Relaxed structures from a DFT study of the L12 Al3Sc(111) / 8.1 S atoms per nm² / L12 Al3Sc(111) junction

They can include metastable forms and reference structures, such as a clean host or a free molecule. Learned potentials proposed many of the starting structures, and made any amorphous part.

The stack (Al90S7Sc30), relaxed in r2SCAN under constraints:
127
Lattice="10.0101 0 0 -5.005 8.669 0 0 0 38" pbc="T T F"
Al 1.668 0 6.5
Sc 6.673 0 6.5
Al -0.834 1.445 6.5
Al 4.171 1.445 6.5
Sc 1.668 2.89 6.5
Al 6.673 2.89 6.5
Al -0.834 4.335 6.5
Al 4.171 4.335 6.5
Sc -3.337 5.779 6.5
Al 1.668 5.779 6.5
Al -0.834 7.224 6.5
Al 4.171 7.224 6.5
Sc 3.337 0 8.859
Al 8.342 0 8.859
Al 0.834 1.445 8.859
Al 5.839 1.445 8.859
Sc -1.668 2.89 8.859
Al 3.337 2.89 8.859
Al 0.834 4.335 8.859
Al 5.839 4.335 8.859
Al -1.668 5.779 8.859
Sc 3.337 5.779 8.859
Al -4.171 7.224 8.859
Al 0.834 7.224 8.859
Al 4.993 0 11.241
Al 2.511 1.431 11.243
Al 7.511 1.439 11.227
Al -0.009 2.886 11.232
Sc 5.004 2.888 11.212
Al 2.497 4.335 11.228
Al 7.511 4.315 11.228
Al 4.991 5.772 11.226
Al -2.504 7.221 11.227
Al 2.506 7.212 11.233
Sc -0.013 5.78 11.26
Sc -4.996 8.659 11.26
Al 1.691 0.002 13.635
Al 4.171 1.445 13.607
Al -0.841 1.468 13.557
Sc 1.653 2.902 13.623
Al 6.679 2.864 13.558
Al 4.147 4.327 13.558
Al -0.839 4.358 13.645
Sc 6.646 5.73 13.593
Al 1.692 5.785 13.558
Al -0.843 7.243 13.635
Al 4.195 7.232 13.646
Sc 1.689 8.661 13.623
Al 0.777 1.394 15.909
Al 5.806 1.491 15.908
Al 3.391 2.883 15.91
Al -1.715 5.861 15.937
Al -4.077 7.224 15.937
Al 0.82 7.151 15.91
Al 8.359 0.047 15.976
Sc 8.324 2.867 15.995
Al 5.759 4.199 15.954
Al 0.865 4.375 15.973
Sc 3.325 5.754 15.995
Sc 3.35 0.024 16.1
S -0.762 4.606 17.632
S 4.372 7.423 17.633
S 2.144 1.461 17.895
S 0.19 8.365 17.898
S 7.9 1.672 18.254
S 2.499 4.792 18.255
S 5.935 4.505 18.361
Al 1.752 0.148 19.991
Sc 6.739 0.203 19.962
Sc 1.808 3.05 19.961
Al 6.801 3.054 19.993
Al 4.246 4.529 19.994
Al -0.753 7.371 19.991
Al -0.652 1.599 20.111
Al -0.688 4.616 20.084
Al 1.709 6.017 20.111
Al 4.335 7.494 20.084
Al 4.339 1.741 20.205
Sc -3.217 5.991 20.156
Sc 3.453 0.208 22.393
Al 8.437 0.239 22.392
Al 0.977 1.676 22.412
Al 5.962 1.657 22.434
Sc -1.549 3.127 22.405
Al 3.453 3.103 22.435
Al 0.988 4.539 22.391
Al 5.943 4.518 22.409
Sc 3.476 6.006 22.406
Al 0.958 7.466 22.413
Al -1.555 6 22.47
Al -4.042 7.436 22.47
Sc 0.118 0.232 24.776
Al 5.137 0.227 24.784
Al 2.627 1.678 24.781
Al 7.627 1.663 24.786
Al 0.134 3.113 24.79
Sc 5.137 3.125 24.782
Al 2.628 4.549 24.786
Al -2.375 4.563 24.793
Sc 0.137 5.999 24.777
Al 5.132 6.006 24.794
Al -2.377 7.447 24.795
Al 2.624 7.456 24.789
Al 1.795 0.223 27.16
Sc 6.8 0.223 27.16
Al -0.707 1.668 27.16
Al 4.298 1.668 27.16
Sc 1.795 3.113 27.16
Al 6.8 3.113 27.16
Al -0.707 4.557 27.16
Al 4.298 4.557 27.16
Sc -3.21 6.002 27.16
Al 1.795 6.002 27.16
Al -0.707 7.447 27.16
Al 4.298 7.447 27.16
Sc 3.463 0.223 29.519
Al 8.468 0.223 29.519
Al 0.961 1.668 29.519
Al 5.966 1.668 29.519
Sc -1.542 3.113 29.519
Al 3.463 3.113 29.519
Al 0.961 4.557 29.519
Al 5.966 4.557 29.519
Al -1.542 6.002 29.519
Sc 3.463 6.002 29.519
Al -4.044 7.447 29.519
Al 0.961 7.447 29.519

The stack (Al90S7Sc30), relaxed in r2SCAN under constraints:
127
Lattice="10.0101 0 0 -5.005 8.669 0 0 0 38" pbc="T T F"
Al 1.668 0 6.5
Sc 6.673 0 6.5
Al -0.834 1.445 6.5
Al 4.171 1.445 6.5
Sc 1.668 2.89 6.5
Al 6.673 2.89 6.5
Al -0.834 4.335 6.5
Al 4.171 4.335 6.5
Sc -3.337 5.779 6.5
Al 1.668 5.779 6.5
Al -0.834 7.224 6.5
Al 4.171 7.224 6.5
Sc 3.337 0 8.859
Al 8.342 0 8.859
Al 0.834 1.445 8.859
Al 5.839 1.445 8.859
Sc -1.668 2.89 8.859
Al 3.337 2.89 8.859
Al 0.834 4.335 8.859
Al 5.839 4.335 8.859
Al -1.668 5.779 8.859
Sc 3.337 5.779 8.859
Al -4.171 7.224 8.859
Al 0.834 7.224 8.859
Sc 0.007 0.013 11.236
Al 2.509 1.439 11.235
Al 7.512 1.456 11.239
Al -0.015 2.894 11.23
Al 2.511 4.347 11.213
Al 7.505 4.33 11.238
Sc -0.013 5.779 11.244
Al 4.998 5.779 11.22
Al -2.503 7.226 11.24
Al 2.504 7.224 11.214
Al -0.007 8.663 11.245
Sc 5.011 2.871 11.261
Al 4.168 4.352 13.548
Al 1.683 5.775 13.526
Al 4.164 7.222 13.525
Sc 6.676 0.006 13.618
Al 9.153 1.478 13.622
Sc 1.669 2.895 13.572
Al -0.83 4.321 13.63
Sc 6.67 5.777 13.623
Al -0.836 7.225 13.64
Al -3.319 8.66 13.61
Al 4.148 1.448 13.663
Al 6.676 2.907 13.664
Al 0.796 1.41 15.858
Al 0.881 4.401 15.93
Sc 3.324 5.828 15.875
Al 0.871 7.18 15.884
Al 5.755 7.228 15.947
Al 3.416 8.66 15.914
Al 5.771 1.522 15.975
Al 3.309 3.01 15.968
Al 5.713 4.348 15.989
Al -1.616 5.746 15.96
Sc -1.68 2.923 16.139
Sc -1.715 8.624 16.094
S 7.33 1.172 17.754
S 4.001 1.675 17.83
S -0.516 6.973 17.789
S 0.373 2.838 17.868
S 7.307 4.465 18.007
S -3.602 8.149 18.111
S 2.853 6.822 18.212
Sc 8.446 2.609 19.666
Sc -1.535 8.402 19.734
Al 0.878 1.094 19.9
Al 5.991 1.141 19.944
Al 3.504 2.655 19.934
Al 0.967 4.101 19.943
Al 0.995 6.871 19.866
Al 5.878 3.989 19.951
Al -1.456 5.499 19.958
Al 5.987 6.826 20.025
Al 3.564 8.335 19.98
Sc 3.485 5.424 20.078
Al 4.307 1.124 22.226
Sc 1.8 2.581 22.248
Al 6.837 2.574 22.234
Al -0.704 4.006 22.233
Al -0.701 6.956 22.242
Al -3.191 8.358 22.225
Al 9.293 1.174 22.286
Sc 6.821 5.449 22.311
Al 1.789 5.474 22.328
Al 4.322 6.934 22.326
Sc 1.825 8.353 22.27
Al 4.301 4.04 22.379
Al 2.649 1.133 24.628
Al 7.657 1.145 24.645
Al 0.132 2.584 24.642
Sc 5.153 2.57 24.639
Al 7.658 4.009 24.648
Sc 0.125 5.479 24.631
Al -2.356 6.933 24.64
Al 0.136 8.363 24.64
Sc 5.154 8.368 24.63
Al 2.636 4.027 24.664
Al 5.147 5.471 24.68
Al 2.648 6.91 24.659
Al 0.972 1.141 27.021
Al 5.977 1.141 27.021
Al 3.474 2.586 27.021
Sc 8.479 2.586 27.021
Al 0.972 4.031 27.021
Al 5.977 4.031 27.021
Al -1.531 5.475 27.021
Sc 3.474 5.475 27.021
Al 0.972 6.92 27.021
Al 5.977 6.92 27.021
Sc -1.531 8.365 27.021
Al 3.474 8.365 27.021
Al 4.309 1.141 29.38
Al 9.314 1.141 29.38
Sc 1.806 2.586 29.38
Al 6.811 2.586 29.38
Al -0.696 4.031 29.38
Al 4.309 4.031 29.38
Al 1.806 5.475 29.38
Sc 6.811 5.475 29.38
Al -0.696 6.92 29.38
Al 4.309 6.92 29.38
Al -3.199 8.365 29.38
Sc 1.806 8.365 29.38

The stack (Al90S7Sc30), relaxed in r2SCAN under constraints:
127
Lattice="10.0101 0 0 -5.005 8.669 0 0 0 38" pbc="T T F"
Al 1.668 0 6.5
Sc 6.673 0 6.5
Al -0.834 1.445 6.5
Al 4.171 1.445 6.5
Sc 1.668 2.89 6.5
Al 6.673 2.89 6.5
Al -0.834 4.335 6.5
Al 4.171 4.335 6.5
Sc -3.337 5.779 6.5
Al 1.668 5.779 6.5
Al -0.834 7.224 6.5
Al 4.171 7.224 6.5
Sc 3.337 0 8.859
Al 8.342 0 8.859
Al 0.834 1.445 8.859
Al 5.839 1.445 8.859
Sc -1.668 2.89 8.859
Al 3.337 2.89 8.859
Al 0.834 4.335 8.859
Al 5.839 4.335 8.859
Al -1.668 5.779 8.859
Sc 3.337 5.779 8.859
Al -4.171 7.224 8.859
Al 0.834 7.224 8.859
Sc 10.007 0.002 11.234
Al 2.515 1.435 11.228
Al 7.514 1.45 11.24
Al -0.001 2.89 11.232
Sc 5.021 2.893 11.239
Al -2.494 4.332 11.244
Al 2.515 4.338 11.233
Al 5.009 5.78 11.234
Al -2.496 7.231 11.229
Al 2.51 7.217 11.238
Al 0.004 8.667 11.223
Sc 0.005 5.773 11.25
Al -0.853 7.238 13.549
Sc 6.688 0.003 13.639
Al -0.817 1.456 13.614
Al 4.161 1.454 13.562
Sc 1.66 2.892 13.607
Al 6.666 2.886 13.642
Al -0.845 4.335 13.611
Al 4.163 4.33 13.578
Al 1.654 5.784 13.615
Sc 6.672 5.777 13.65
Al 4.192 7.216 13.598
Al -3.322 8.665 13.557
Sc 3.354 0.015 15.929
Al 3.368 2.861 15.886
Sc 3.344 5.761 15.95
Al 0.755 7.236 15.906
Al 3.425 8.659 15.926
Al 0.882 1.336 16.013
Al 5.756 1.44 15.965
Sc -1.641 2.891 16.002
Al 0.825 4.308 16.033
Al 5.77 4.325 16.037
Al -1.645 5.823 15.972
Al -4.147 7.306 16.045
S 1.495 5.89 17.63
S 6.501 2.82 17.686
S 0.166 2.741 17.779
S 4.96 5.856 17.852
S 4.545 0.139 18.225
S 8.217 0.037 18.34
S -1.751 5.648 18.366
Sc 6.324 0.004 20.034
Al 3.749 1.504 19.984
Al 3.793 4.331 20.039
Sc 6.328 5.795 20.007
Al 3.865 7.196 20.035
Al -1.196 7.259 19.975
Al 1.401 0.025 20.134
Al 8.88 1.494 20.068
Sc 1.333 2.878 20.075
Al 6.45 2.902 20.112
Al -1.14 4.252 20.116
Al 1.446 5.736 20.05
Al 4.701 0.004 22.391
Sc 9.718 0.003 22.442
Al 2.207 1.433 22.447
Al 7.223 1.428 22.414
Sc 4.734 2.879 22.405
Al 2.226 4.308 22.442
Al 7.226 4.365 22.411
Sc -0.263 5.791 22.387
Al 4.723 5.769 22.407
Al -2.8 7.228 22.407
Al 2.221 7.236 22.4
Al -0.26 2.892 22.468
Al 8.053 0.001 24.79
Al 5.562 1.442 24.788
Al 0.565 1.453 24.8
Al 3.054 2.889 24.792
Sc 8.061 2.891 24.773
Al 0.561 4.33 24.795
Al 5.563 4.339 24.791
Al -1.951 5.779 24.783
Sc 3.064 5.784 24.772
Al 0.558 7.222 24.784
Al 5.57 7.216 24.791
Sc -1.934 8.662 24.776
Al 3.892 1.444 27.161
Al 8.897 1.444 27.161
Sc 1.39 2.889 27.161
Al 6.395 2.889 27.161
Al -1.113 4.333 27.161
Al 3.892 4.333 27.161
Al 1.39 5.778 27.161
Sc 6.395 5.778 27.161
Al -1.113 7.223 27.161
Al 3.892 7.223 27.161
Al -3.615 8.668 27.161
Sc 1.39 8.668 27.161
Al 2.224 1.444 29.52
Al 7.229 1.444 29.52
Al -0.278 2.889 29.52
Sc 4.727 2.889 29.52
Al 2.224 4.333 29.52
Al 7.229 4.333 29.52
Sc -0.278 5.778 29.52
Al 4.727 5.778 29.52
Al -2.781 7.223 29.52
Al 2.224 7.223 29.52
Al -0.278 8.668 29.52
Sc 4.727 8.668 29.52

The stack (Al90S7Sc30), relaxed in r2SCAN under constraints:
127
Lattice="10.0101 0 0 -5.005 8.669 0 0 0 38" pbc="T T F"
Al 1.668 0 6.5
Sc 6.673 0 6.5
Al -0.834 1.445 6.5
Al 4.171 1.445 6.5
Sc 1.668 2.89 6.5
Al 6.673 2.89 6.5
Al -0.834 4.335 6.5
Al 4.171 4.335 6.5
Sc -3.337 5.779 6.5
Al 1.668 5.779 6.5
Al -0.834 7.224 6.5
Al 4.171 7.224 6.5
Sc 3.337 0 8.859
Al 8.342 0 8.859
Al 0.834 1.445 8.859
Al 5.839 1.445 8.859
Sc -1.668 2.89 8.859
Al 3.337 2.89 8.859
Al 0.834 4.335 8.859
Al 5.839 4.335 8.859
Al -1.668 5.779 8.859
Sc 3.337 5.779 8.859
Al -4.171 7.224 8.859
Al 0.834 7.224 8.859
Al 5.001 0.003 11.225
Al 2.507 1.433 11.232
Al 7.512 1.457 11.232
Al -0.004 2.887 11.225
Al -2.487 4.32 11.226
Al 2.506 4.338 11.233
Al 5.006 5.779 11.214
Al -2.487 7.238 11.226
Al 2.506 7.221 11.233
Sc 5.006 2.9 11.25
Sc 0.012 5.779 11.263
Sc 5.006 8.659 11.25
Al 1.671 0.01 13.618
Sc 6.67 -0.001 13.6
Al 4.138 1.394 13.552
Al 9.143 1.496 13.552
Sc 1.665 2.89 13.6
Al 6.676 2.879 13.619
Al -0.855 4.304 13.61
Al 4.168 4.338 13.623
Sc -3.333 5.779 13.553
Al 4.168 7.221 13.622
Al -0.855 7.255 13.61
Al 1.68 5.779 13.655
Al 8.459 0.057 15.856
Al 5.753 1.417 15.932
Al 0.748 1.473 15.932
Al 3.454 2.833 15.856
Al 5.848 4.266 15.897
Al -1.626 5.779 15.859
Al -4.162 7.293 15.896
Al 0.788 4.355 16.011
Sc 3.365 5.779 16.013
Al 0.788 7.204 16.011
Sc 8.305 2.92 16.112
Sc -1.705 8.638 16.112
S 2.5 4.009 17.645
S 5.401 5.78 17.628
S 2.5 7.55 17.645
S 1.506 0.564 17.971
S 6.51 2.328 17.97
S -0.818 4.132 18.26
S -0.817 7.429 18.261
Al 2.585 4.234 20.037
Sc 0.102 5.78 19.992
Al 5.224 5.781 20.014
Al 2.585 7.327 20.037
Sc 0.141 0.01 20.069
Al 5.111 0.036 20.109
Al 7.623 1.401 20.052
Al 2.618 1.491 20.052
Al 0.106 2.857 20.109
Sc 5.146 2.883 20.069
Al -2.43 4.381 20.143
Al -2.43 7.18 20.143
Sc 3.446 5.78 22.345
Al 0.93 1.441 22.439
Al 5.935 1.451 22.439
Al 0.916 4.345 22.404
Al -1.564 5.781 22.423
Al 0.916 7.216 22.404
Sc 3.422 0.011 22.456
Sc -1.584 2.881 22.456
Al 3.458 2.894 22.454
Al 5.935 4.331 22.475
Al -4.075 7.23 22.475
Al 3.458 8.667 22.454
Al 1.753 0 24.815
Al -0.738 1.433 24.815
Al 4.267 1.459 24.815
Sc 1.756 2.895 24.788
Al 6.758 2.892 24.815
Al -0.729 4.346 24.803
Al 4.268 4.336 24.795
Sc -3.233 5.781 24.809
Al 1.776 5.781 24.791
Al -0.729 7.215 24.803
Al 4.268 7.225 24.795
Sc 1.756 8.666 24.788
Sc 0.094 0.001 27.177
Al 5.1 0.001 27.177
Al 2.597 1.446 27.177
Al 7.602 1.446 27.177
Al 0.094 2.891 27.177
Sc 5.1 2.891 27.177
Al -2.408 4.336 27.177
Al 2.597 4.336 27.177
Sc 0.094 5.781 27.177
Al 5.1 5.781 27.177
Al -2.408 7.225 27.177
Al 2.597 7.225 27.177
Sc 3.431 0.001 29.536
Al 8.436 0.001 29.536
Al 0.929 1.446 29.536
Al 5.934 1.446 29.536
Sc -1.574 2.891 29.536
Al 3.431 2.891 29.536
Al 0.929 4.336 29.536
Al 5.934 4.336 29.536
Al -1.574 5.781 29.536
Sc 3.431 5.781 29.536
Al -4.076 7.225 29.536
Al 0.929 7.225 29.536

The stack (Al90S7Sc30), relaxed in r2SCAN under constraints:
127
Lattice="10.0101 0 0 -5.005 8.669 0 0 0 38" pbc="T T F"
Al 1.668 0 6.5
Sc 6.673 0 6.5
Al -0.834 1.445 6.5
Al 4.171 1.445 6.5
Sc 1.668 2.89 6.5
Al 6.673 2.89 6.5
Al -0.834 4.335 6.5
Al 4.171 4.335 6.5
Sc -3.337 5.779 6.5
Al 1.668 5.779 6.5
Al -0.834 7.224 6.5
Al 4.171 7.224 6.5
Sc 3.337 0 8.859
Al 8.342 0 8.859
Al 0.834 1.445 8.859
Al 5.839 1.445 8.859
Sc -1.668 2.89 8.859
Al 3.337 2.89 8.859
Al 0.834 4.335 8.859
Al 5.839 4.335 8.859
Al -1.668 5.779 8.859
Sc 3.337 5.779 8.859
Al -4.171 7.224 8.859
Al 0.834 7.224 8.859
Sc 0.001 0 11.235
Al 2.509 1.427 11.241
Al 7.507 1.442 11.222
Al 0.006 2.889 11.221
Al -2.491 4.317 11.228
Al 2.507 4.335 11.225
Al 5.005 5.779 11.223
Al -2.501 7.227 11.224
Al 2.516 7.21 11.242
Al 0.001 8.667 11.225
Sc 5.004 2.885 11.257
Sc 0.005 5.779 11.256
Al -0.843 1.463 13.545
Sc 6.685 0.003 13.608
Al 4.15 1.419 13.628
Sc 1.663 2.884 13.608
Al 6.677 2.883 13.611
Al -0.827 4.332 13.613
Al 4.155 4.358 13.58
Sc -3.319 5.751 13.576
Al 1.704 5.787 13.625
Al 4.195 7.227 13.634
Al -0.845 7.25 13.58
Al -3.348 8.65 13.632
Sc -1.649 2.861 15.947
Al 3.416 2.864 15.937
Al 0.821 7.142 15.934
Al -4.153 7.199 15.888
Al 8.465 0.015 16.005
Al 0.763 1.342 16.003
Al 5.838 1.431 15.959
Al 0.851 4.333 15.959
Al 5.816 4.261 15.965
Al -1.595 5.766 15.971
Sc -1.649 8.595 16.05
Sc 3.393 5.728 16.05
S 2.387 1.613 17.656
S 7.44 4.441 17.676
S 2.418 7.41 17.658
S 4.145 4.639 18.322
S -1.1 7.388 18.32
S 5.906 1.531 18.366
S 0.709 4.309 18.363
Al 4.9 0.147 20.011
Al 2.409 4.492 20.011
Al 2.395 1.512 20.078
Al 7.523 1.612 20.068
Al -0.167 2.946 20.066
Sc 4.909 3.042 20.105
Al 7.465 4.388 20.144
Sc -0.101 5.928 20.105
Al 4.918 6.03 20.057
Al 2.476 7.339 20.081
Al -2.693 7.418 20.054
Sc 9.912 0.148 20.231
Sc 6.599 0.103 22.419
Sc 1.599 2.997 22.416
Al 4.093 4.465 22.441
Sc 6.604 5.879 22.436
Al -0.925 7.348 22.441
Al 1.592 0.114 22.515
Al 9.106 1.548 22.546
Al 4.097 1.561 22.457
Al 6.597 2.982 22.463
Al -0.893 4.436 22.462
Al 1.585 5.891 22.459
Al 4.094 7.337 22.515
Sc 3.272 0.107 24.82
Al 8.271 0.11 24.85
Al 0.757 1.55 24.848
Al 5.763 1.56 24.827
Al 3.263 2.996 24.833
Sc 8.263 3.008 24.841
Al 0.756 4.45 24.825
Al 5.759 4.437 24.832
Al -1.736 5.891 24.834
Sc 3.261 5.879 24.82
Al 0.762 7.331 24.833
Al 5.763 7.339 24.846
Al 4.931 0.112 27.21
Sc 9.936 0.112 27.21
Al 2.428 1.557 27.21
Al 7.434 1.557 27.21
Al -0.074 3.002 27.21
Sc 4.931 3.002 27.21
Al 2.428 4.447 27.21
Al 7.434 4.447 27.21
Sc -0.074 5.891 27.21
Al 4.931 5.891 27.21
Al -2.577 7.336 27.21
Al 2.428 7.336 27.21
Al 1.594 0.112 29.57
Sc 6.599 0.112 29.57
Al 4.097 1.557 29.57
Al 9.102 1.557 29.57
Sc 1.594 3.002 29.57
Al 6.599 3.002 29.57
Al -0.908 4.447 29.57
Al 4.097 4.447 29.57
Al 1.594 5.891 29.57
Sc 6.599 5.891 29.57
Al -0.908 7.336 29.57
Al 4.097 7.336 29.57

The stack (Al93S7Sc31), relaxed in r2SCAN under constraints:
131
Lattice="10.0101 0 0 -5.005 8.669 0 0 0 38" pbc="T T F"
Al 1.668 0 6.5
Sc 6.673 0 6.5
Al -0.834 1.445 6.5
Al 4.171 1.445 6.5
Sc 1.668 2.89 6.5
Al 6.673 2.89 6.5
Al -0.834 4.335 6.5
Al 4.171 4.335 6.5
Sc -3.337 5.779 6.5
Al 1.668 5.779 6.5
Al -0.834 7.224 6.5
Al 4.171 7.224 6.5
Sc 3.337 0 8.859
Al 8.342 0 8.859
Al 0.834 1.445 8.859
Al 5.839 1.445 8.859
Sc -1.668 2.89 8.859
Al 3.337 2.89 8.859
Al 0.834 4.335 8.859
Al 5.839 4.335 8.859
Al -1.668 5.779 8.859
Sc 3.337 5.779 8.859
Al -4.171 7.224 8.859
Al 0.834 7.224 8.859
Al 5.015 0 11.225
Al 2.508 1.439 11.217
Al -0.019 2.879 11.239
Sc 5.013 2.897 11.233
Al 2.502 4.338 11.231
Al 7.512 4.324 11.219
Sc -0.002 5.773 11.23
Al 4.99 5.78 11.23
Al -2.495 7.234 11.222
Al 2.508 7.225 11.24
Al 7.514 1.449 11.253
Sc 4.998 8.661 11.265
Al 4.18 1.441 13.558
Sc 1.657 2.856 13.567
Al 6.706 2.879 13.646
Al -0.867 4.303 13.612
Al 4.166 4.349 13.604
Sc -3.33 5.776 13.555
Al 1.686 5.782 13.594
Al -0.816 7.223 13.568
Al -3.32 8.653 13.585
Sc 1.673 8.663 13.642
Al 9.169 1.448 13.696
Al 4.166 7.207 13.68
Al 0.787 4.408 15.736
Al 3.338 2.887 15.784
Al -1.639 5.841 15.847
Al 5.84 1.455 15.928
Al 5.796 4.365 15.91
Sc 3.367 0.075 15.956
Al 0.773 7.178 16.005
Al -4.067 7.259 15.953
Al 3.424 8.61 16.016
Al 0.843 1.359 16.059
Sc 3.32 5.723 16.173
Sc 8.346 2.873 16.385
Sc 4.781 2.828 18.22
S -1.951 4.675 18.241
S 3.681 7.494 18.206
S 6.917 1.509 18.302
S 0.187 2.086 18.307
Al 0.415 4.489 18.304
Al 5.395 5.94 18.294
Al -2.026 7.057 18.294
S 2.763 4.382 18.623
S 0.486 6.94 18.586
S 3.222 0.827 18.65
Sc 1.969 2.575 20.349
Sc 2.017 8.304 20.294
Al 6.946 2.532 20.543
Al -0.447 1.064 20.552
Sc -3.015 5.44 20.592
Al 4.506 1.128 20.75
Al 2.019 5.451 20.729
Al 4.548 6.956 20.695
Al -3.006 8.284 20.656
Al 4.557 4.019 20.78
Al -0.479 4.095 20.816
Al -0.529 6.851 20.774
Al 1.181 1.138 22.932
Al 6.204 1.097 22.944
Sc -1.327 2.544 22.948
Al 3.644 8.34 22.946
Al 3.65 2.548 22.99
Al 1.205 3.974 22.994
Al 6.189 3.994 23.015
Al -1.349 5.444 23.039
Sc 3.701 5.449 23.032
Al -3.814 6.888 22.998
Al 1.186 6.915 22.96
Sc -1.327 8.347 23.039
Al 7.859 1.106 25.345
Al 0.355 2.557 25.344
Sc 0.361 5.458 25.349
Sc -4.651 8.339 25.335
Al 2.847 1.129 25.365
Sc 5.359 2.553 25.352
Al -2.143 3.996 25.367
Al 2.85 3.999 25.373
Al 5.371 5.444 25.373
Al -2.154 6.889 25.384
Al 2.856 6.91 25.364
Al 0.368 8.342 25.364
Al -0.482 1.114 27.734
Al 4.523 1.114 27.734
Sc 2.021 2.559 27.734
Al 7.026 2.559 27.734
Al -0.482 4.004 27.734
Al 4.523 4.004 27.734
Sc -2.984 5.449 27.734
Al 2.021 5.449 27.734
Al -0.482 6.893 27.734
Al 4.523 6.893 27.734
Al -2.984 8.338 27.734
Sc 2.021 8.338 27.734
Al 1.187 1.114 30.093
Al 6.192 1.114 30.093
Sc -1.316 2.559 30.093
Al 3.689 2.559 30.093
Al 1.187 4.004 30.093
Al 6.192 4.004 30.093
Al -1.316 5.449 30.093
Sc 3.689 5.449 30.093
Al -3.818 6.893 30.093
Al 1.187 6.893 30.093
Sc -1.316 8.338 30.093
Al 3.689 8.338 30.093

The stack (Al87S7Sc29), relaxed in r2SCAN under constraints:
123
Lattice="10.0101 0 0 -5.005 8.669 0 0 0 38" pbc="T T F"
Al 1.668 0 6.5
Sc 6.673 0 6.5
Al -0.834 1.445 6.5
Al 4.171 1.445 6.5
Sc 1.668 2.89 6.5
Al 6.673 2.89 6.5
Al -0.834 4.335 6.5
Al 4.171 4.335 6.5
Sc -3.337 5.779 6.5
Al 1.668 5.779 6.5
Al -0.834 7.224 6.5
Al 4.171 7.224 6.5
Sc 3.337 0 8.859
Al 8.342 0 8.859
Al 0.834 1.445 8.859
Al 5.839 1.445 8.859
Sc -1.668 2.89 8.859
Al 3.337 2.89 8.859
Al 0.834 4.335 8.859
Al 5.839 4.335 8.859
Al -1.668 5.779 8.859
Sc 3.337 5.779 8.859
Al -4.171 7.224 8.859
Al 0.834 7.224 8.859
Sc 0.009 0 11.227
Al 2.51 1.436 11.232
Al 7.513 1.445 11.226
Al -0.008 2.892 11.218
Sc 5 2.883 11.233
Al -2.5 4.329 11.22
Al 2.508 4.339 11.23
Sc -0.001 5.79 11.234
Al 4.997 5.783 11.232
Al -2.497 7.231 11.24
Al 2.501 7.223 11.239
Al 5.004 0 11.251
Al 6.688 2.9 13.542
Al 1.696 0 13.633
Sc 6.688 0.013 13.645
Al 9.175 1.427 13.565
Sc 1.65 2.871 13.58
Al -0.813 4.342 13.557
Al 4.161 4.33 13.601
Al 1.671 5.772 13.616
Sc 6.677 5.769 13.605
Al 4.163 7.217 13.593
Al 4.174 1.438 13.668
Al -0.827 7.219 13.673
Al 5.758 7.308 15.82
Sc -1.655 2.906 15.877
Al 3.38 2.959 15.866
Al 0.848 7.1 15.912
Al 0.749 1.401 16.04
Al 5.869 1.571 15.975
Al 5.863 4.263 15.966
Al 0.802 4.352 15.969
Al -1.632 5.723 16.004
Al 8.375 0.035 16.106
Sc 3.371 5.774 16.052
Sc -1.662 8.658 16.183
S 5.033 0.781 18.016
S 1.686 1.297 18.306
S 4.922 5.377 18.259
S -1.783 6.695 18.323
S -1.563 2.902 18.509
S 3.008 8.132 18.617
S 1.369 4.735 19.128
Sc 0.608 7.201 19.169
Sc 7.107 4.782 19.619
Al 0.414 2.7 19.666
Al -2.861 8.229 19.788
Al 7.413 1.35 19.895
Al 4.708 2.004 19.945
Al 3.523 4.402 19.878
Al 4.656 7.154 19.912
Sc 1.111 4.644 21.912
Al 3.63 0.298 21.963
Al -1.403 6.085 21.997
Al 8.646 0.309 22.125
Al 1.093 1.722 22.1
Al -1.416 3.224 22.074
Al 3.605 6.063 22.11
Al 1.127 7.526 22.101
Al 3.576 3.12 22.212
Sc -3.897 7.504 22.244
Sc 6.149 1.743 22.28
Al 6.084 4.629 22.256
Al 1.94 0.334 24.532
Al 6.959 0.268 24.537
Sc -0.572 1.752 24.51
Al 1.905 3.224 24.485
Sc 4.44 4.644 24.539
Al -0.575 4.656 24.451
Al 1.912 6.08 24.466
Sc -0.589 7.561 24.471
Al 4.44 1.753 24.573
Al 6.966 3.223 24.563
Al -3.046 6.075 24.551
Al 4.428 7.534 24.558
Al 0.269 0.308 26.896
Al 5.275 0.308 26.896
Sc 2.772 1.752 26.896
Al 7.777 1.752 26.896
Al 0.269 3.197 26.896
Al 5.275 3.197 26.896
Sc -2.233 4.642 26.896
Al 2.772 4.642 26.896
Al 0.269 6.087 26.896
Al 5.275 6.087 26.896
Al -2.233 7.532 26.896
Sc 2.772 7.532 26.896
Al 3.606 0.308 29.255
Al 8.611 0.308 29.255
Al 1.104 1.752 29.255
Sc 6.109 1.752 29.255
Al -1.399 3.197 29.255
Al 3.606 3.197 29.255
Sc 1.104 4.642 29.255
Al 6.109 4.642 29.255
Al -1.399 6.087 29.255
Al 3.606 6.087 29.255
Sc -3.901 7.532 29.255
Al 1.104 7.532 29.255
